Relaxed point defects in SmErO3 (Pnma)

Each is one defect in a periodic cell, named by the atoms that it adds and removes. Nearby atoms may have rearranged, and its site needn't be the most stable one. Unless it was free, the lattice is the bulk crystal's, which may come from another functional.

O in place of one Er atom (Er15O49Sm16, charge -4, atomic moments summing to 0.9 μB), loosely relaxed in r2SCAN:
80
Lattice="0 0 11.3869 -5.9619 -8.3566 5.6935 5.9619 -8.3566 5.6935" pbc="T T T"
Sm -0.271 -1.831 2.777
Er -2.915 -4.192 2.937
O 1.188 -3.415 3.894
O -1.836 -3.415 4.638
O -0.294 -6.14 4.897
Er -0.012 -4.075 5.618
Er 0.267 -8.236 5.738
Sm 3.349 -6.13 5.722
Sm -2.549 -6.427 5.814
O 0.405 -1.97 6.433
O 1.987 -4.414 6.635
O -3.909 -7.947 6.804
O 1.631 -7.187 7.117
O -1.091 -7.642 7.438
O -1.17 -4.697 7.386
O -2.512 -10.43 7.768
O 4.955 -8.071 7.792
O 3.408 -10.46 7.894
Er 2.95 -8.277 8.489
Sm 0.295 -6.039 8.5
Sm -0.305 -10.586 8.614
Er -2.81 -8.341 8.627
Sm -0.245 -2.113 8.658
O -3.334 -6.278 9.316
O 2.612 -6.204 9.439
O 1.052 -12.163 9.533
O 1.005 -3.853 9.462
O 1.221 -9.148 9.614
O -4.723 -8.844 9.658
O -1.866 -12.089 10.288
O -1.685 -9.241 10.251
O -1.878 -3.999 10.397
O 4.034 -8.65 10.471
O -0.475 -14.561 10.606
O -0.382 -6.425 10.623
Sm -3.302 -10.609 11.267
Sm 2.701 -10.249 11.328
Er 0.015 -8.446 11.336
Er 0.044 -12.595 11.441
Er -5.875 -8.263 11.42
Er 0.113 -4.304 11.422
Sm -2.61 -6.106 11.492
Sm 3.374 -6.496 11.551
O 0.437 -10.535 12.198
O 0.585 -2.418 12.254
O 1.936 -8.03 12.428
O 1.8 -13.363 12.51
O -4.169 -7.499 12.524
O 1.775 -5.144 12.533
O -1.159 -7.817 13.049
O -1.185 -4.917 13.137
O -1.162 -13.306 13.175
O 4.819 -7.707 13.231
O 3.391 -10.478 13.417
O -2.511 -10.423 13.402
Sm 0.415 -14.878 13.963
Sm 0.371 -6.441 14.113
Er 2.912 -4.141 14.12
Er 2.944 -12.528 14.191
Er -2.989 -8.296 14.174
Er -2.909 -12.503 14.295
Sm -0.355 -10.302 14.344
Er 3.019 -8.422 14.436
O 0.872 -8.602 15.015
O -3.365 -6.253 15.041
O 2.624 -6.235 14.953
O -4.629 -9.174 15.199
O 1.224 -11.693 15.334
O 4.247 -9.567 15.777
O -1.785 -11.605 15.949
O -1.812 -8.59 16.058
O -0.332 -14.53 16.232
O 2.764 -8.4 16.938
Er -0.038 -12.479 16.987
Sm -3.446 -9.945 17.039
Sm 2.791 -10.717 17.115
O 0.483 -10.325 17.853
O 1.915 -12.897 18.096
O -1.111 -13.05 18.817
Sm 0.296 -14.538 19.963

Sm in place of one O atom (Er16O47Sm17, charge +1), loosely relaxed in r2SCAN:
80
Lattice="0 0 11.3869 -5.9619 -8.3566 5.6935 5.9619 -8.3566 5.6935" pbc="T T T"
Sm -0.504 -2.303 3.081
O 0.938 -3.935 3.748
O -1.885 -3.71 4.624
O -0.483 -6.341 4.905
Er -0.12 -8.376 5.716
Sm 3.243 -6.453 5.684
Er 0.011 -4.261 5.711
Er -0.03 -0.092 5.696
Sm -2.764 -6.072 5.792
O 0.411 -2.228 6.465
O 2 -4.719 6.628
O 1.682 -7.665 6.889
O -4.429 -7.291 6.949
O -1.823 -8.006 6.988
O 4.706 -7.548 7.442
O -1.215 -4.983 7.498
O -2.455 -10.683 7.572
O 3.365 -10.447 7.707
Er -3.647 -8.991 8.038
Sm 0.827 -5.815 8.439
Er 2.859 -12.502 8.536
Er 2.988 -8.373 8.563
Sm -0.263 -1.928 8.59
Sm -0.383 -10.361 8.743
Sm -1.776 -6.94 8.903
O 2.902 -6.263 9.295
O 1.206 -3.626 9.546
O 1.103 -11.86 9.622
O -4.845 -9.331 9.729
O 1.238 -8.991 9.725
O -1.786 -8.896 10.145
O 4.203 -9.152 10.238
O -1.647 -3.135 10.176
O -1.831 -11.761 10.251
O -0.439 -14.521 10.632
O -0.425 -6.14 10.588
Sm 2.591 -10.522 11.263
Er -0.046 -12.471 11.375
Sm -3.266 -10.295 11.363
Er 0.078 -8.275 11.429
Er -0.075 -4.127 11.35
Er -0.034 -16.623 11.469
Sm 3.351 -6.087 11.459
Sm -2.734 -6.349 11.808
O 0.361 -10.317 12.149
O 1.965 -12.715 12.344
O 1.848 -4.578 12.322
O -4.025 -8.074 12.432
O 1.844 -7.562 12.465
O 0.692 -1.782 12.5
O -1.172 -7.65 13.145
O -1.244 -4.711 13.097
O -0.812 -12.791 13.372
O 3.422 -10.325 13.385
O 5.028 -8.045 13.361
O -2.539 -10.439 13.483
Er -2.796 -12.515 14.124
Er 2.993 -12.271 14.226
Er 2.954 -8.311 14.182
Sm 0.299 -6.137 14.184
Er 2.974 -4.205 14.242
Sm 0.241 -14.535 14.254
Sm -0.25 -10.504 14.332
Er -2.908 -8.386 14.336
O 2.556 -6.27 14.947
O -3.407 -6.288 14.989
O 1.194 -8.972 15.363
O 1.269 -11.857 15.482
O -4.729 -9.003 15.48
O -1.663 -9.321 15.832
O -1.823 -12.221 16.08
O 3.975 -8.629 16.16
O -0.304 -14.716 16.449
Sm -3.274 -10.691 16.808
Sm 2.611 -10.275 16.938
Er 0.034 -12.5 17.213
O 0.44 -10.45 17.966
O 1.684 -13.361 18.33
O -1.217 -13.338 18.853
Sm 0.287 -14.694 19.876

Sm in place of one O atom (Er16O47Sm17, charge +3), loosely relaxed in r2SCAN:
80
Lattice="0 0 11.3869 -5.9619 -8.3566 5.6935 5.9619 -8.3566 5.6935" pbc="T T T"
Sm -0.37 -2.266 3.01
O 1.096 -3.752 3.916
O -1.878 -3.565 4.69
O -0.449 -6.27 4.978
Er -0.035 -8.339 5.746
Er -0.034 -4.195 5.734
Sm -2.719 -6.271 5.757
Sm 3.37 -6.271 5.809
O 0.44 -2.122 6.5
O -4.219 -7.682 6.803
O 1.835 -7.705 6.803
O 1.84 -4.825 6.794
O 4.765 -7.706 7.331
O -1.257 -7.711 7.537
O -1.268 -4.813 7.518
O -2.531 -10.54 7.638
O 3.387 -10.491 7.727
Sm 0.857 -6.256 8.326
Er -3.228 -8.723 8.364
Er 3.091 -8.433 8.483
Er 2.919 -12.489 8.635
Sm -0.295 -10.342 8.635
Sm -0.301 -2.203 8.635
Sm -1.772 -6.252 9.181
O 2.835 -6.268 9.279
O 1.163 -8.821 9.601
O 1.156 -3.738 9.584
O 1.18 -11.73 9.679
O -4.817 -9.193 9.664
O -1.788 -11.706 10.235
O 4.221 -9.033 10.21
O -1.942 -8.634 10.234
O -1.93 -3.881 10.209
O -0.401 -14.624 10.533
O -0.285 -6.269 10.762
Sm 2.625 -10.304 11.183
Er -0.02 -12.476 11.347
Sm -3.313 -10.351 11.288
Er -0.017 -0.06 11.347
Er -0.005 -4.179 11.45
Er -0.003 -8.357 11.453
Sm 3.338 -6.264 11.531
Sm -2.686 -6.282 11.987
O 0.428 -10.436 12.246
O 0.419 -2.104 12.237
O 1.853 -7.765 12.448
O 1.872 -4.741 12.427
O 1.739 -13.216 12.491
O -4.209 -7.771 12.586
O -1.199 -13.197 13.021
O 4.767 -7.7 13.071
O -1.167 -4.785 13.239
O 3.429 -10.342 13.325
O -1.166 -7.768 13.25
O -2.571 -10.404 13.426
Sm 0.239 -14.628 14.038
Er 2.722 -12.158 14.041
Er -2.864 -12.46 14.177
Er 3.008 -8.328 14.238
Sm 0.366 -6.269 14.238
Er -3.047 -8.409 14.341
Sm -0.368 -10.258 14.402
O -3.408 -6.27 14.974
O 2.649 -6.263 15.017
O 1.106 -8.788 15.321
O 1.144 -11.695 15.356
O -4.781 -9.178 15.377
O -1.738 -11.855 15.903
O 4.174 -9.172 15.927
O -1.884 -8.964 16.095
O -0.364 -14.625 16.249
Sm -3.338 -10.597 16.889
Er 0.007 -12.547 17.048
Sm 2.65 -10.535 16.97
Er 0.001 -16.705 17.051
O 0.444 -10.416 17.89
O 1.758 -13.139 18.27
O -1.19 -13.182 18.767
Sm 0.26 -14.622 19.749
Er -2.954 -12.558 19.933

Sm in place of one O atom (Er16O47Sm17, charge -1), loosely relaxed in r2SCAN:
80
Lattice="0 0 11.3869 -5.9619 -8.3566 5.6935 5.9619 -8.3566 5.6935" pbc="T T T"
Er 2.88 -4.124 2.845
Sm -0.463 -2.06 2.839
O 1.245 -3.228 4
O -1.853 -3.522 4.613
O -0.435 -6.239 4.9
Er -0.004 -4.127 5.574
Sm 3.33 -6.302 5.733
Er -0.083 -8.305 5.807
Sm -2.725 -6.178 5.792
O 2.092 -4.535 6.494
O 0.346 -2.155 6.552
O 1.826 -7.656 6.768
O -4.413 -7.45 6.838
O -1.63 -7.669 7.171
O 4.712 -8.114 7.432
O -1.111 -4.667 7.475
O -2.592 -10.503 7.616
O 3.252 -10.495 7.758
Sm 0.919 -5.776 8.201
Er -3.258 -8.591 8.302
Er 2.777 -8.442 8.603
Sm -0.389 -10.562 8.704
Sm -0.327 -2.26 8.734
Sm -1.355 -6.39 9.134
O 3.148 -6.297 9.243
O 1.026 -12.231 9.453
O -5.046 -8.72 9.55
O 1.281 -3.729 9.58
O 1.213 -9.367 9.83
O -1.879 -8.86 10.123
O -1.781 -11.826 10.239
O -1.757 -3.576 10.2
O 4.056 -8.92 10.343
O -0.448 -14.656 10.53
Sm 2.603 -10.502 11.306
Sm -3.326 -10.431 11.338
Er 0.005 -0.034 11.33
Er -0.002 -12.54 11.39
Er -0.048 -8.363 11.411
Sm -3.28 -6.452 11.363
Er 5.83 -8.509 11.511
Sm 3.385 -6.247 11.492
Er -0.06 -4.308 11.453
O -1.029 -6.296 11.583
O 0.424 -2.096 12.122
O 2.021 -12.772 12.206
O 0.351 -10.484 12.22
O 1.967 -4.664 12.296
O -4.08 -8.186 12.419
O 1.796 -7.655 12.443
O -1.087 -13.405 13.018
O 4.759 -7.562 13.151
O -2.495 -10.486 13.441
O 3.404 -10.328 13.45
O -0.904 -8.176 13.502
O -0.801 -4.386 13.541
Er -2.725 -12.519 14.115
Er 2.824 -12.332 14.145
Sm 0.235 -6.362 14.083
Er 2.982 -8.286 14.211
Er -2.915 -4.216 14.207
Sm -0.018 -14.985 14.284
Er -2.964 -8.423 14.295
Sm -0.295 -10.252 14.412
O -3.345 -6.337 14.927
O 2.484 -6.189 14.983
O -4.732 -9.179 15.373
O 1.272 -11.708 15.455
O 1.229 -8.87 15.456
O -1.682 -11.987 15.907
O 4.155 -8.972 15.927
O -1.823 -9.128 16.03
O -0.098 -14.632 16.564
Sm -3.356 -10.692 16.835
Sm 2.649 -10.364 16.933
Er 0.03 -12.421 17.126
O 0.428 -10.364 17.948
O 1.84 -13.123 18.175
O -1.153 -12.986 18.88
Sm 0.297 -14.431 19.839

Sm in place of one O atom (Er16O47Sm17, charge -3), loosely relaxed in r2SCAN:
80
Lattice="0 0 11.3869 -5.9619 -8.3566 5.6935 5.9619 -8.3566 5.6935" pbc="T T T"
Er -2.892 -4.207 2.928
Sm -0.36 -1.943 2.92
O 1.213 -3.4 3.958
O -1.61 -3.23 4.406
O -0.436 -6.165 4.936
Er -0.057 -4.092 5.638
Er 0.021 -8.439 5.783
Sm -2.638 -6.494 5.764
Sm 3.349 -6.095 5.801
O 0.401 -2.002 6.492
O -4.148 -7.948 6.739
O 1.871 -4.568 6.725
O 1.759 -7.512 6.777
O 4.752 -8.092 7.336
O -1.172 -7.574 7.412
O -0.949 -4.464 7.6
O -2.521 -10.484 7.68
O 3.381 -10.53 7.693
Er 2.843 -8.436 8.423
Sm 0.35 -6.116 8.382
Er -2.868 -8.427 8.52
Sm -0.371 -2.304 8.632
Sm -0.357 -10.651 9.039
O -3.275 -6.324 9.029
O 2.541 -6.322 9.243
O -4.809 -8.828 9.604
O 1.127 -3.729 9.634
O 1.219 -12.061 9.697
O 1.17 -9.018 9.651
O 4.121 -8.761 10.25
O -1.817 -9.155 10.276
O -1.888 -3.692 10.322
O -1.897 -12.133 10.484
O -0.503 -6.282 10.507
O -0.291 -14.706 10.69
Sm 2.626 -10.408 11.225
Sm -2.977 -5.87 11.24
Sm -3.321 -10.573 11.323
Er -0.056 -8.264 11.305
Sm 3.314 -6.308 11.335
Er -0.008 -0.107 11.257
Er -0.019 -4.285 11.447
Er 0.228 -12.669 11.675
O 0.297 -10.469 11.828
O 2.484 -12.802 11.894
O 0.436 -2.201 12.132
O 1.838 -7.863 12.402
O -4.099 -7.598 12.428
O 1.703 -5.02 12.611
O -1.29 -13.504 13.133
O 4.787 -7.475 13.093
O -1.229 -5.002 13.113
O -0.976 -7.958 13.279
O 3.402 -10.369 13.365
O -2.622 -10.44 13.478
Er 2.871 -12.542 14.023
Sm -0.258 -10.053 14.084
Sm 0.303 -15.166 14.16
Er -2.993 -8.338 14.155
Er 3.066 -8.309 14.167
Sm 0.38 -6.389 14.179
Er 2.924 -4.186 14.231
Er -2.939 -12.506 14.254
Sm -0.059 -12.506 15.043
O -3.349 -6.331 15.027
O 2.638 -6.238 15.006
O -4.767 -9.117 15.242
O 1.215 -8.685 15.346
O 4.246 -9.159 15.799
O -1.935 -8.799 16.105
O -0.305 -14.575 16.322
O -2.177 -12.407 16.488
Sm 2.684 -10.461 16.874
Sm -3.323 -10.448 16.922
Er 0.016 -16.667 17.162
Er -0.068 -12.19 17.543
O 0.544 -10.254 18.266
O 1.694 -13.118 18.421
O -0.972 -12.842 19.31
Sm 0.401 -14.516 19.906

Sm in place of one O atom (Er16O47Sm17, charge +2, atomic moments summing to 0.8 μB), loosely relaxed in r2SCAN:
80
Lattice="0 0 11.3869 -5.9619 -8.3566 5.6935 5.9619 -8.3566 5.6935" pbc="T T T"
Sm -0.487 -2.303 3.094
O 0.953 -3.926 3.779
O -1.881 -3.713 4.635
O -0.483 -6.342 4.918
Sm 3.253 -6.464 5.686
Er 0.01 -4.263 5.725
Er -0.03 -0.084 5.7
Sm -2.765 -6.077 5.771
O 0.427 -2.228 6.455
O 1.96 -4.79 6.685
O 1.682 -7.684 6.898
O -4.424 -7.28 6.948
O -1.808 -7.98 7.025
O 4.709 -7.544 7.436
O -1.202 -4.994 7.532
O -2.455 -10.675 7.563
O 3.387 -10.449 7.706
Er -3.659 -8.999 8.009
Sm 0.843 -5.94 8.425
Er 2.859 -12.487 8.539
Er 3.015 -8.397 8.559
Sm -0.257 -1.949 8.585
Sm -0.379 -10.335 8.732
Sm -1.823 -6.915 8.93
O 2.884 -6.256 9.276
O 1.196 -3.67 9.528
O 1.115 -11.823 9.626
O -4.835 -9.294 9.719
O 1.223 -8.934 9.703
O -1.806 -8.837 10.128
O 4.207 -9.157 10.245
O -1.653 -3.149 10.18
O -1.835 -11.734 10.252
O -0.434 -14.518 10.619
O -0.421 -6.152 10.574
Sm 2.592 -10.517 11.265
Sm -3.262 -10.253 11.346
Er -0.075 -4.14 11.341
Er -0.046 -12.466 11.36
Er 0.085 -8.271 11.441
Er -0.029 -16.62 11.455
Sm 3.345 -6.08 11.453
Sm -2.719 -6.34 11.863
O 0.363 -10.314 12.139
O 1.851 -4.569 12.32
O 1.967 -12.732 12.35
O -4.026 -8.053 12.445
O 1.846 -7.559 12.471
O 0.708 -1.77 12.51
O -1.237 -4.72 13.098
O -1.171 -7.653 13.159
O -0.843 -12.798 13.341
O 3.418 -10.334 13.394
O 5.031 -8.054 13.366
O -2.543 -10.434 13.472
Er -2.804 -12.484 14.111
Sm 0.214 -14.527 14.244
Er 2.986 -12.26 14.22
Er 2.961 -8.308 14.186
Sm 0.304 -6.141 14.198
Er 2.982 -4.201 14.243
Sm -0.242 -10.491 14.325
Er -2.915 -8.399 14.35
O -3.403 -6.287 14.978
O 2.562 -6.266 14.952
O 1.194 -8.97 15.366
O 1.258 -11.868 15.464
O -4.722 -9.037 15.491
O -1.668 -9.33 15.844
O -1.825 -12.235 16.058
O 3.973 -8.633 16.17
O -0.317 -14.717 16.443
Sm -3.278 -10.719 16.802
Sm 2.612 -10.284 16.937
Er -0.125 -8.388 17.1
Er 0.032 -12.498 17.206
O 0.441 -10.45 17.966
O 1.685 -13.342 18.331
O -1.223 -13.338 18.842
Sm 0.284 -14.691 19.861

Sm in place of one O atom (Er16O47Sm17, charge +4, atomic moments summing to 0.5 μB), loosely relaxed in r2SCAN:
80
Lattice="0 0 11.3869 -5.9619 -8.3566 5.6935 5.9619 -8.3566 5.6935" pbc="T T T"
Sm -0.352 -2.146 2.978
O 1.01 -3.764 3.806
O -1.877 -3.647 4.631
O -0.475 -6.279 5.05
Er -0.013 -4.167 5.68
Er -0.07 -8.342 5.814
Sm 3.361 -6.352 5.818
Sm -2.737 -6.205 5.776
O 0.427 -2.129 6.468
O -4.19 -7.707 6.847
O 1.791 -7.717 6.834
O 1.838 -4.85 6.755
O 4.749 -7.861 7.338
O -1.363 -4.651 7.468
O -1.294 -7.487 7.605
O -2.496 -10.48 7.704
O 3.359 -10.546 7.748
Sm 0.764 -6.166 8.281
Er -3.095 -8.662 8.423
Sm -0.215 -10.678 8.536
Er 3.007 -8.448 8.493
Er -2.975 -12.505 8.624
Sm -0.327 -2.291 8.633
Sm -1.963 -5.944 9.198
O 2.751 -6.348 9.253
O 1.073 -3.914 9.477
O -4.826 -9.044 9.635
O 1.199 -12.049 9.675
O 1.165 -9.089 9.651
O -1.932 -3.734 10.074
O 4.222 -9.045 10.182
O -1.788 -11.589 10.309
O -2.105 -8.354 10.425
O -0.371 -14.631 10.594
O -0.337 -6.279 10.595
Sm 2.657 -10.4 11.032
Er 0.01 -0.087 11.323
Er -0.062 -12.484 11.426
Sm -3.332 -10.192 11.396
Er 0.068 -8.348 11.393
Er 5.89 -8.344 11.404
Sm 3.353 -6.114 11.434
Er 0.013 -4.241 11.451
Sm -2.606 -6.569 12.075
O 0.328 -2.159 12.182
O 0.617 -10.492 12.349
O 1.997 -4.522 12.346
O 1.767 -7.534 12.445
O 1.686 -13.29 12.628
O -4.19 -8.005 12.618
O -1.244 -13.331 13.027
O 4.724 -7.427 13.014
O -1.152 -4.983 13.145
O 3.514 -10.163 13.172
O -1.128 -7.938 13.288
O -2.526 -10.461 13.488
Er 2.605 -11.879 13.882
Sm 0.2 -14.76 14.011
Er 3.038 -8.22 14.141
Er -2.863 -12.495 14.165
Er -2.948 -4.23 14.223
Sm 0.371 -6.35 14.333
Sm -0.356 -10.137 14.419
Er -3.091 -8.5 14.467
O -3.353 -6.365 14.944
O 2.672 -6.19 15.027
O 1.083 -8.612 15.311
O 1.178 -11.586 15.375
O -4.766 -9.342 15.437
O 4.16 -9.061 15.871
O -1.835 -12.112 16.025
O -1.842 -9.084 16.138
O -0.314 -14.63 16.233
Er 0.098 -12.566 17.007
Sm -3.335 -10.71 16.995
Sm 2.711 -10.458 16.954
O 0.504 -10.423 17.821
O 1.815 -13.287 18.204
O -0.983 -12.854 18.954
Sm 0.295 -14.499 19.815

Sm in place of one O atom (Er16O47Sm17, charge -2, atomic moments summing to 0.7 μB), loosely relaxed in r2SCAN:
80
Lattice="0 0 11.3869 -5.9619 -8.3566 5.6935 5.9619 -8.3566 5.6935" pbc="T T T"
Er 2.876 -4.115 2.836
Sm -0.476 -2.064 2.827
O 1.233 -3.217 3.988
O -1.829 -3.504 4.592
O -0.437 -6.233 4.928
Er -0.005 -4.125 5.6
Sm 3.34 -6.268 5.72
Sm -2.742 -6.189 5.803
Er -0.085 -8.289 5.854
O 2.112 -4.468 6.436
O 0.321 -2.158 6.568
O 1.872 -7.658 6.737
O -4.433 -7.451 6.83
O -1.677 -7.679 7.167
O 4.704 -8.176 7.428
O -1.084 -4.699 7.522
O -2.616 -10.494 7.614
O 3.24 -10.504 7.776
Sm 1.028 -5.774 8.203
Er -3.3 -8.581 8.303
Er 2.737 -8.458 8.615
Sm -0.407 -10.568 8.702
Sm -0.334 -2.284 8.753
Sm -1.278 -6.484 9.144
O 3.266 -6.294 9.197
O 1.028 -12.258 9.448
O -5.061 -8.705 9.582
O 1.31 -3.741 9.577
O 1.219 -9.425 9.857
O -1.838 -8.909 10.088
O -1.776 -11.84 10.239
O -1.755 -3.583 10.205
O 4.038 -8.896 10.353
O -0.445 -14.661 10.528
Sm -3.381 -6.459 11.229
Sm 2.618 -10.519 11.323
Sm -3.341 -10.429 11.323
Er 0.004 -0.036 11.332
Er 0.018 -12.534 11.395
Er -0.039 -8.363 11.411
Er -0.063 -4.358 11.446
Er 5.806 -8.519 11.543
Sm 3.338 -6.273 11.466
O -1.102 -6.309 11.553
O 0.424 -2.106 12.112
O 2.06 -12.74 12.187
O 0.363 -10.492 12.247
O 1.976 -4.661 12.292
O -4.072 -8.212 12.387
O 1.775 -7.662 12.489
O -1.086 -13.412 12.991
O 4.742 -7.547 13.166
O -2.481 -10.462 13.417
O 3.403 -10.33 13.467
O -0.9 -8.169 13.505
O -0.788 -4.404 13.541
Er -2.697 -12.484 14.083
Sm 0.247 -6.378 14.123
Er 2.801 -12.361 14.176
Er 2.984 -8.29 14.221
Er -2.909 -4.229 14.191
Sm -0.126 -14.999 14.339
Er -2.966 -8.417 14.274
Sm -0.292 -10.22 14.432
O -3.351 -6.342 14.923
O 2.497 -6.173 14.979
O -4.727 -9.185 15.371
O 1.299 -11.607 15.48
O 1.213 -8.808 15.469
O -1.656 -11.961 15.883
O 4.172 -8.987 15.915
O -1.82 -9.11 16.025
O -0.14 -14.639 16.617
Sm -3.359 -10.69 16.825
Sm 2.648 -10.33 16.951
Er 0.041 -12.411 17.112
O 0.424 -10.349 17.953
O 1.846 -13.119 18.156
O -1.132 -12.929 18.893
Sm 0.288 -14.403 19.837

Sm in place of one O atom (Er16O47Sm17, charge -4, atomic moments summing to 0.7 μB), loosely relaxed in r2SCAN:
80
Lattice="0 0 11.3869 -5.9619 -8.3566 5.6935 5.9619 -8.3566 5.6935" pbc="T T T"
Sm -0.329 -1.915 2.878
Er -2.878 -4.198 2.964
O 1.196 -3.431 3.951
O -1.6 -3.129 4.379
O -0.469 -6.121 4.954
Er -0.124 -4.057 5.64
Er 0.016 -8.443 5.78
Sm -2.707 -6.512 5.805
Sm 3.327 -6.009 5.763
O 0.38 -1.974 6.508
O -4.07 -8.153 6.72
O 1.791 -7.513 6.749
O 1.85 -4.523 6.722
O 4.86 -8.187 7.435
O -1.164 -7.568 7.407
O -0.932 -4.437 7.632
O -2.497 -10.509 7.698
O 3.372 -10.516 7.716
Er 2.872 -8.403 8.428
Sm 0.358 -6.099 8.36
Er -2.828 -8.463 8.537
Sm -0.37 -2.292 8.651
O -3.237 -6.347 9.005
Sm -0.348 -10.703 9.061
O 2.527 -6.308 9.233
O 1.189 -9.036 9.622
O -4.752 -8.87 9.65
O 1.117 -3.734 9.623
O 1.161 -12.194 9.652
O -1.799 -9.19 10.289
O 4.09 -8.664 10.308
O -1.91 -3.729 10.352
O -1.945 -12.166 10.464
O -0.493 -6.299 10.482
O -0.381 -14.735 10.616
Sm -2.957 -5.861 11.237
Sm -3.354 -10.592 11.301
Sm 2.638 -10.341 11.28
Er -0.044 -8.274 11.283
Sm 3.327 -6.335 11.321
Er -0.016 -0.075 11.265
Er 0.001 -4.316 11.444
Er 0.299 -12.734 11.688
O 2.601 -12.681 11.84
O 0.294 -10.491 11.762
O 0.429 -2.246 12.107
O 1.873 -7.966 12.38
O -4.124 -7.533 12.459
O 1.667 -5.102 12.623
O -1.279 -13.529 13.143
O 4.794 -7.488 13.121
O -1.248 -5.001 13.11
O -0.996 -7.94 13.234
O 3.417 -10.354 13.417
O -2.647 -10.418 13.454
Er 2.874 -12.53 14.011
Sm -0.28 -10.048 14.042
Er -3.001 -8.325 14.148
Sm 0.405 -15.178 14.169
Er 3.072 -8.296 14.202
Sm 0.348 -6.398 14.217
Er 2.9 -4.194 14.19
Er -2.94 -12.484 14.262
Sm -0.083 -12.506 15.023
O -3.351 -6.328 15.046
O 2.607 -6.236 14.991
O -4.768 -9.109 15.257
O 1.149 -8.622 15.295
O 4.221 -9.174 15.855
O -1.931 -8.76 16.086
O -0.315 -14.524 16.374
O -2.231 -12.417 16.525
Sm 2.687 -10.503 16.926
Sm -3.322 -10.389 16.939
Er 0.022 -16.636 17.155
Er -0.09 -12.187 17.522
O 0.524 -10.252 18.273
O 1.743 -13.039 18.385
O -0.993 -12.851 19.283
Sm 0.417 -14.48 19.89

Er in place of one O atom (Er17O47Sm16, charge +1), relaxed in r2SCAN:
80
Lattice="0 0 11.3869 -5.9619 -8.3566 5.6935 5.9619 -8.3566 5.6935" pbc="T T T"
Sm -0.413 -2.271 2.951
O 1.013 -3.837 3.842
O -1.856 -3.394 4.676
O -0.308 -6.274 5.155
Er 5.914 -8.366 5.704
Er -0.116 -4.056 5.747
Sm 3.39 -6.153 5.754
Sm -2.657 -6.356 5.954
O -3.95 -8.148 6.437
O 0.449 -2.066 6.443
O 2.027 -7.914 6.506
O 1.956 -4.53 6.57
O 4.863 -7.564 7.439
O -1.114 -7.889 7.503
O -1.176 -4.921 7.569
O -2.545 -10.581 7.656
Sm 0.8 -6.318 7.696
O 3.349 -10.402 7.778
Er -3.257 -8.671 8.391
Er 3.067 -8.341 8.471
Sm -0.309 -1.897 8.566
Er 2.852 -12.456 8.734
Sm -0.32 -10.195 8.683
O 2.602 -6.175 9.139
Er -1.483 -6.497 9.256
O 1.174 -8.749 9.643
O 1.171 -11.595 9.728
O -4.806 -9.259 9.675
O 1.151 -3.348 9.685
O -1.775 -8.803 10.136
O -1.817 -11.87 10.217
O 4.122 -8.801 10.298
O -2.04 -4.014 10.388
O -0.416 -14.598 10.592
O -0.375 -6.238 10.997
Er 0.02 -12.465 11.336
Sm -3.295 -10.496 11.286
Sm 2.589 -10.201 11.266
Er -5.906 -8.33 11.338
Sm 3.243 -6.342 11.396
Er 0.002 -4.121 11.392
Er -0.02 -8.328 11.546
Sm -2.659 -6.054 11.958
O 0.346 -10.411 12.218
O 0.372 -2.073 12.225
O 1.782 -13.166 12.403
O 1.97 -7.95 12.389
O -4.16 -7.655 12.533
O 1.774 -4.879 12.462
O -1.159 -12.909 13.148
O 4.916 -8.028 13.241
O -1.14 -7.572 13.286
O -1.161 -4.533 13.31
O 3.407 -10.46 13.397
O -2.617 -10.345 13.42
Er 2.851 -12.378 14.113
Sm 0.232 -14.369 14.2
Er -3.058 -12.411 14.235
Er 3.017 -4.241 14.162
Er 2.952 -8.395 14.294
Er -2.959 -8.312 14.275
Sm 0.306 -6.028 14.277
Sm -0.406 -10.576 14.361
O 2.567 -6.335 15.022
O -3.371 -6.198 15.07
O -4.888 -8.77 15.224
O 0.99 -12.196 15.253
O 1.223 -9.256 15.343
O -1.758 -9.066 15.913
O -1.868 -11.914 15.98
O 4.199 -9.219 15.962
O -0.434 -14.627 16.32
Sm -3.371 -10.392 16.913
Sm 2.631 -10.549 17.03
Er 0.007 -8.501 16.998
Er -0.116 -12.547 17.178
O 0.389 -10.472 17.894
O 1.684 -13.02 18.343
O -1.295 -13.461 18.757
Sm 0.311 -14.791 19.816
